Relaxed point defects in TiNiGe (Pnma)

Each is one defect in a periodic cell, named by the atoms that it adds and removes. Nearby atoms may have rearranged, and its site needn't be the most stable one. Unless it was free, the lattice is the bulk crystal's, which may come from another functional.

One interstitial O atom (Ge8Ni8OTi8), relaxed in r2SCAN with the lattice free:
25
Lattice="12.7037 -0.0001 0.0563 19.0555 3.7281 0.0844 19.089 -0.0001 7.2217" pbc="T T T"
Ni 21.32 2.793 0.388
Ni 27.72 2.793 0.536
Ge 23.752 2.793 0.84
Ge 17.435 2.794 0.908
Ti 19.204 0.821 1.327
Ti 12.852 1.037 1.299
Ti 16.068 0.885 2.328
Ti 22.42 0.974 2.356
Ge 32.974 2.793 2.614
Ge 27.004 2.793 2.793
Ni 24.652 2.793 3.189
Ni 30.774 2.793 3.242
O 34.794 2.793 3.206
Ni 19.935 0.923 4.02
Ni 26.287 0.935 4.048
Ge 17.596 0.944 4.524
Ge 23.948 0.915 4.553
Ti 28.472 2.793 4.981
Ti 34.9 2.793 5.099
Ti 31.67 2.793 5.885
Ti 37.994 2.793 5.928
Ge 27.086 0.913 6.32
Ge 33.438 0.946 6.348
Ni 29.469 0.907 6.833
Ni 23.117 0.952 6.804
